Relaxed structures from a DFT study of these cases:
- off-center Ar on Mo's site in MoSi2 (I4/mmm)
- Ar on Si's site in MoSi2 (I4/mmm)

They can include metastable forms and reference structures, such as a clean host or a free molecule. Learned potentials proposed many of the starting structures, and made any amorphous part.

A periodic cell (ArMo74Si150), relaxed in r2SCAN:
225
Lattice="-16.0086 0 0 0 16.0086 0 -8.0043 8.0043 -11.7282" pbc="T T T"
Ar -8.004 8.004 -10.917
Si -19.186 9.617 -10.44
Si -16.009 9.607 -10.443
Si -12.831 9.617 -10.44
Si -22.217 9.8 -10.442
Si -9.8 9.8 -10.442
Si -22.4 12.831 -10.44
Si -19.19 12.827 -10.445
Si -16.009 12.814 -10.44
Si -12.827 12.827 -10.445
Si -9.617 12.831 -10.44
Si -22.41 16.009 -10.443
Si -19.203 16.009 -10.44
Si -16.009 16.009 -10.434
Si -12.814 16.009 -10.44
Si -9.607 16.009 -10.443
Si -22.4 19.186 -10.44
Si -19.19 19.19 -10.445
Si -16.009 19.203 -10.44
Si -12.827 19.19 -10.445
Si -9.617 19.186 -10.44
Si -22.217 22.217 -10.442
Si -9.8 22.217 -10.442
Si -19.186 22.4 -10.44
Si -16.009 22.41 -10.443
Si -12.831 22.4 -10.44
Si -20.818 8.004 -9.136
Si -17.606 8.004 -9.105
Si -14.411 8.004 -9.105
Si -11.199 8.004 -9.136
Si -17.598 11.214 -9.105
Si -14.419 11.214 -9.105
Si -8.004 11.199 -9.136
Si -20.757 11.26 -9.09
Si -11.26 11.26 -9.09
Si -20.803 14.419 -9.105
Si -17.604 14.413 -9.1
Si -14.413 14.413 -9.1
Si -11.214 14.419 -9.105
Si -8.004 14.411 -9.105
Si -20.803 17.598 -9.105
Si -17.604 17.604 -9.1
Si -14.413 17.604 -9.1
Si -11.214 17.598 -9.105
Si -8.004 17.606 -9.105
Si -20.757 20.757 -9.09
Si -17.598 20.803 -9.105
Si -14.419 20.803 -9.105
Si -11.26 20.757 -9.09
Si -8.004 20.818 -9.136
Si -8.004 8.004 -8.661
Mo -19.208 6.399 -7.82
Mo -16.009 6.402 -7.82
Mo -12.809 6.399 -7.82
Mo -9.619 6.39 -7.827
Mo -6.39 6.39 -7.827
Mo -19.208 9.61 -7.82
Mo -16.009 9.606 -7.82
Mo -12.809 9.61 -7.82
Mo -9.619 9.619 -7.827
Mo -6.39 9.619 -7.827
Mo -19.2 12.817 -7.814
Mo -16.009 12.812 -7.813
Mo -12.817 12.817 -7.814
Mo -9.61 12.809 -7.82
Mo -6.399 12.809 -7.82
Mo -19.205 16.009 -7.813
Mo -16.009 16.009 -7.806
Mo -12.812 16.009 -7.813
Mo -9.606 16.009 -7.82
Mo -6.402 16.009 -7.82
Mo -19.2 19.2 -7.814
Mo -16.009 19.205 -7.813
Mo -12.817 19.2 -7.814
Mo -9.61 19.208 -7.82
Mo -6.399 19.208 -7.82
Si -17.607 4.801 -6.529
Si -14.41 4.801 -6.529
Si -11.221 4.788 -6.524
Si -8.004 4.78 -6.534
Si -4.788 4.788 -6.524
Si -17.606 8.004 -6.533
Si -14.411 8.004 -6.533
Si -11.228 8.004 -6.534
Si -4.78 8.004 -6.534
Si -17.607 11.208 -6.529
Si -14.41 11.208 -6.529
Si -11.221 11.221 -6.524
Si -8.004 11.228 -6.534
Si -4.788 11.221 -6.524
Si -17.604 14.413 -6.517
Si -14.413 14.413 -6.517
Si -11.208 14.41 -6.529
Si -8.004 14.411 -6.533
Si -4.801 14.41 -6.529
Si -17.604 17.604 -6.517
Si -14.413 17.604 -6.517
Si -11.208 17.607 -6.529
Si -8.004 17.606 -6.533
Si -4.801 17.607 -6.529
Si -8.004 8.004 -6.371
Si -19.205 6.401 -5.198
Si -16.009 6.403 -5.198
Si -12.812 6.401 -5.198
Si -9.623 6.385 -5.191
Si -6.385 6.385 -5.191
Si -19.205 9.608 -5.198
Si -16.009 9.605 -5.198
Si -12.812 9.608 -5.198
Si -9.623 9.623 -5.191
Si -6.385 9.623 -5.191
Si -19.203 12.814 -5.191
Si -16.009 12.805 -5.19
Si -12.814 12.814 -5.191
Si -9.608 12.812 -5.198
Si -6.401 12.812 -5.198
Si -19.212 16.009 -5.19
Si -16.009 16.009 -5.169
Si -12.805 16.009 -5.19
Si -9.605 16.009 -5.198
Si -6.403 16.009 -5.198
Si -19.203 19.203 -5.191
Si -16.009 19.212 -5.19
Si -12.814 19.203 -5.191
Si -9.608 19.205 -5.198
Si -6.401 19.205 -5.198
Mo -17.612 4.806 -3.913
Mo -14.406 4.806 -3.913
Mo -11.204 4.804 -3.913
Mo -8.004 4.805 -3.914
Mo -4.804 4.804 -3.913
Mo -17.61 8.004 -3.912
Mo -14.407 8.004 -3.912
Mo -11.203 8.004 -3.914
Mo -8.004 8.004 -3.904
Mo -4.805 8.004 -3.914
Mo -17.612 11.203 -3.913
Mo -14.406 11.203 -3.913
Mo -11.204 11.204 -3.913
Mo -8.004 11.203 -3.914
Mo -4.804 11.204 -3.913
Mo -17.609 14.409 -3.892
Mo -14.409 14.409 -3.892
Mo -11.203 14.406 -3.913
Mo -8.004 14.407 -3.912
Mo -4.806 14.406 -3.913
Mo -17.609 17.609 -3.892
Mo -14.409 17.609 -3.892
Mo -11.203 17.612 -3.913
Mo -8.004 17.61 -3.912
Mo -4.806 17.612 -3.913
Si -16.009 3.209 -2.611
Si -12.813 3.195 -2.618
Si -9.602 3.203 -2.625
Si -6.406 3.203 -2.625
Si -3.195 3.195 -2.618
Si -16.009 6.404 -2.625
Si -12.805 6.406 -2.625
Si -9.603 6.405 -2.622
Si -6.405 6.405 -2.622
Si -3.203 6.406 -2.625
Si -16.009 9.604 -2.625
Si -12.805 9.602 -2.625
Si -9.603 9.603 -2.622
Si -6.405 9.603 -2.622
Si -3.203 9.602 -2.625
Si -16.009 12.8 -2.611
Si -12.813 12.813 -2.618
Si -9.602 12.805 -2.625
Si -6.406 12.805 -2.625
Si -3.195 12.813 -2.618
Si -16.009 16.009 -2.585
Si -12.8 16.009 -2.611
Si -9.604 16.009 -2.625
Si -6.404 16.009 -2.625
Si -3.209 16.009 -2.611
Si -11.192 1.614 -1.3
Si -8.004 1.605 -1.29
Si -4.817 1.614 -1.3
Si -14.394 4.817 -1.3
Si -11.184 4.825 -1.298
Si -8.004 4.806 -1.29
Si -4.825 4.825 -1.298
Si -1.614 4.817 -1.3
Si -14.404 8.004 -1.29
Si -11.203 8.004 -1.29
Si -8.004 8.004 -1.281
Si -4.806 8.004 -1.29
Si -1.605 8.004 -1.29
Si -14.394 11.192 -1.3
Si -11.184 11.184 -1.298
Si -8.004 11.203 -1.29
Si -4.825 11.184 -1.298
Si -1.614 11.192 -1.3
Si -11.192 14.394 -1.3
Si -8.004 14.404 -1.29
Si -4.817 14.394 -1.3
Si -14.422 1.586 -1.247
Si -1.586 1.586 -1.247
Si -14.422 14.422 -1.247
Si -1.586 14.422 -1.247
Mo -9.611 0 -0.001
Mo -6.398 0 -0.001
Mo -16.009 3.243 -0.003
Mo -12.761 3.248 -0.016
Mo -9.597 3.208 -0.002
Mo -6.412 3.208 -0.002
Mo -3.248 3.248 -0.016
Mo -12.8 6.412 -0.002
Mo -9.6 6.409 -0.001
Mo -6.409 6.409 -0.001
Mo -3.208 6.412 -0.002
Mo 0 6.398 -0.001
Mo -12.8 9.597 -0.002
Mo -9.6 9.6 -0.001
Mo -6.409 9.6 -0.001
Mo -3.208 9.597 -0.002
Mo 0 9.611 -0.001
Mo -16.009 12.766 -0.003
Mo -12.761 12.761 -0.016
Mo -9.597 12.8 -0.002
Mo -6.412 12.8 -0.002
Mo -3.248 12.761 -0.016
Mo -12.766 16.009 -0.003
Mo -3.243 16.009 -0.003

A periodic cell (ArMo75Si149), relaxed in r2SCAN:
225
Lattice="-16.0086 0 0 0 16.0086 0 -8.0043 8.0043 -11.7282" pbc="T T T"
Mo -23.941 8.076 -11.673
Mo -11.278 8.076 -11.673
Mo -20.804 11.213 -11.725
Mo -14.415 11.213 -11.725
Mo -20.804 17.602 -11.725
Mo -14.415 17.602 -11.725
Mo -23.941 20.739 -11.673
Mo -11.278 20.739 -11.673
Si -22.42 9.597 -10.429
Si -19.211 9.604 -10.439
Si -16.008 9.604 -10.439
Si -12.799 9.597 -10.429
Si -9.605 9.6 -10.432
Si -22.413 12.806 -10.439
Si -19.208 12.809 -10.438
Si -16.01 12.809 -10.438
Si -12.805 12.806 -10.439
Si -9.605 12.806 -10.438
Si -22.413 16.009 -10.439
Si -19.208 16.007 -10.438
Si -16.01 16.007 -10.438
Si -12.805 16.009 -10.439
Si -9.605 16.009 -10.438
Si -22.42 19.218 -10.429
Si -19.211 19.212 -10.439
Si -16.008 19.212 -10.439
Si -12.799 19.218 -10.429
Si -9.605 19.216 -10.432
Si -22.417 22.412 -10.432
Si -19.211 22.412 -10.438
Si -16.008 22.412 -10.438
Si -12.801 22.412 -10.432
Si -9.605 22.412 -10.443
Si -20.812 8.003 -9.106
Si -17.609 8.003 -9.107
Si -14.407 8.003 -9.106
Si -11.208 8.006 -9.107
Si -8.002 8.006 -9.107
Si -20.811 11.206 -9.108
Si -17.609 11.207 -9.108
Si -14.408 11.206 -9.108
Si -11.205 11.205 -9.106
Si -8.006 11.205 -9.106
Si -20.81 14.408 -9.108
Si -17.609 14.408 -9.107
Si -14.409 14.408 -9.108
Si -11.205 14.408 -9.107
Si -8.005 14.408 -9.107
Si -20.811 17.609 -9.108
Si -17.609 17.609 -9.108
Si -14.408 17.609 -9.108
Si -11.205 17.611 -9.106
Si -8.006 17.611 -9.106
Si -20.812 20.813 -9.106
Si -17.609 20.812 -9.107
Si -14.407 20.813 -9.106
Si -11.208 20.809 -9.107
Si -8.002 20.809 -9.107
Mo -19.209 6.403 -7.816
Mo -16.01 6.403 -7.816
Mo -12.812 6.403 -7.805
Mo -9.605 6.403 -7.828
Mo -6.398 6.403 -7.805
Mo -19.208 9.605 -7.817
Mo -16.011 9.605 -7.817
Mo -12.812 9.61 -7.814
Mo -9.605 9.61 -7.805
Mo -6.398 9.61 -7.814
Mo -19.213 12.804 -7.823
Mo -16.005 12.804 -7.823
Mo -12.807 12.809 -7.817
Mo -9.605 12.808 -7.816
Mo -6.404 12.809 -7.817
Mo -19.213 16.012 -7.823
Mo -16.005 16.012 -7.823
Mo -12.807 16.007 -7.817
Mo -9.605 16.007 -7.816
Mo -6.404 16.007 -7.817
Mo -19.208 19.21 -7.817
Mo -16.011 19.21 -7.817
Mo -12.812 19.205 -7.814
Mo -9.605 19.205 -7.805
Mo -6.398 19.205 -7.814
Si -17.609 4.804 -6.531
Si -14.406 4.804 -6.531
Si -11.205 4.804 -6.534
Si -8.006 4.804 -6.534
Si -4.804 4.804 -6.531
Si -17.609 8.003 -6.531
Si -14.406 8.003 -6.531
Si -11.205 8.003 -6.534
Si -8.006 8.003 -6.534
Si -4.804 8.003 -6.531
Si -17.609 11.202 -6.534
Si -14.405 11.203 -6.536
Si -11.205 11.204 -6.531
Si -8.006 11.204 -6.531
Si -4.805 11.203 -6.536
Si -17.609 14.408 -6.54
Si -14.404 14.408 -6.534
Si -11.204 14.408 -6.531
Si -8.006 14.408 -6.531
Si -4.806 14.408 -6.534
Si -17.609 17.613 -6.534
Si -14.405 17.612 -6.536
Si -11.205 17.611 -6.531
Si -8.006 17.611 -6.531
Si -4.805 17.612 -6.536
Si -19.212 6.403 -5.196
Si -16.007 6.403 -5.196
Si -12.808 6.403 -5.198
Si -9.605 6.403 -5.199
Si -6.403 6.403 -5.198
Si -19.215 9.597 -5.201
Si -16.004 9.597 -5.201
Si -12.792 9.591 -5.204
Si -9.605 9.606 -5.198
Si -6.418 9.591 -5.204
Si -19.201 12.816 -5.209
Si -16.018 12.816 -5.209
Si -12.799 12.802 -5.201
Si -9.605 12.805 -5.196
Si -6.411 12.802 -5.201
Si -19.201 15.999 -5.209
Si -16.018 15.999 -5.209
Si -12.799 16.013 -5.201
Si -9.605 16.01 -5.196
Si -6.411 16.013 -5.201
Si -19.215 19.218 -5.201
Si -16.004 19.218 -5.201
Si -12.792 19.225 -5.204
Si -9.605 19.21 -5.198
Si -6.418 19.225 -5.204
Mo -17.609 14.408 -3.99
Mo -17.609 4.799 -3.908
Mo -14.405 4.804 -3.909
Mo -11.203 4.806 -3.908
Mo -8.008 4.806 -3.908
Mo -4.805 4.804 -3.909
Mo -17.609 8.008 -3.908
Mo -14.405 8.002 -3.909
Mo -11.203 8.001 -3.908
Mo -8.008 8.001 -3.908
Mo -4.805 8.002 -3.909
Mo -17.609 11.205 -3.911
Mo -14.387 11.185 -3.925
Mo -11.204 11.204 -3.909
Mo -8.006 11.204 -3.909
Mo -4.823 11.185 -3.925
Mo -14.407 14.408 -3.911
Mo -11.209 14.408 -3.908
Mo -8.001 14.408 -3.908
Mo -4.803 14.408 -3.911
Mo -17.609 17.61 -3.911
Mo -14.387 17.63 -3.925
Mo -11.204 17.612 -3.909
Mo -8.006 17.612 -3.909
Mo -4.823 17.63 -3.925
Si -15.876 12.675 -2.654
Si -3.334 12.675 -2.654
Si -15.876 16.141 -2.654
Si -3.334 16.141 -2.654
Si -16.014 3.206 -2.615
Si -12.798 3.211 -2.623
Si -9.605 3.203 -2.621
Si -6.413 3.211 -2.623
Si -3.197 3.206 -2.615
Si -16.008 6.403 -2.62
Si -12.806 6.403 -2.621
Si -9.605 6.403 -2.62
Si -6.405 6.403 -2.621
Si -3.202 6.403 -2.62
Si -16.014 9.601 -2.615
Si -12.798 9.596 -2.623
Si -9.605 9.604 -2.621
Si -6.413 9.596 -2.623
Si -3.197 9.601 -2.615
Si -12.802 12.812 -2.615
Si -9.605 12.806 -2.62
Si -6.408 12.812 -2.615
Si -12.802 16.003 -2.615
Si -9.605 16.009 -2.62
Si -6.408 16.003 -2.615
Ar -1.601 14.408 -1.607
Si -14.374 1.634 -1.271
Si -11.205 1.6 -1.288
Si -8.006 1.6 -1.288
Si -4.836 1.634 -1.271
Si -1.601 1.561 -1.273
Si -14.409 4.804 -1.288
Si -11.204 4.804 -1.287
Si -8.006 4.804 -1.287
Si -4.801 4.804 -1.288
Si -1.601 4.801 -1.284
Si -14.409 8.003 -1.288
Si -11.204 8.002 -1.287
Si -8.006 8.002 -1.287
Si -4.801 8.003 -1.288
Si -1.601 8.006 -1.284
Si -14.374 11.173 -1.271
Si -11.205 11.207 -1.288
Si -8.006 11.207 -1.288
Si -4.836 11.173 -1.271
Si -1.601 11.246 -1.273
Si -14.448 14.408 -1.273
Si -11.207 14.408 -1.284
Si -8.003 14.408 -1.284
Si -4.762 14.408 -1.273
Mo -12.792 0 -0.001
Mo -9.605 0.001 0.001
Mo -6.418 0 -0.001
Mo -9.605 3.203 0
Mo -3.202 3.217 -0.001
Mo 0 3.217 -0.001
Mo -12.806 6.403 0
Mo -9.605 6.403 0.001
Mo -6.405 6.403 0
Mo -3.202 6.403 0.001
Mo 0.001 6.403 0.001
Mo -9.605 9.604 0
Mo -3.202 9.59 -0.001
Mo 0 9.59 -0.001
Mo -12.792 12.807 -0.001
Mo -9.605 12.806 0.001
Mo -6.418 12.807 -0.001
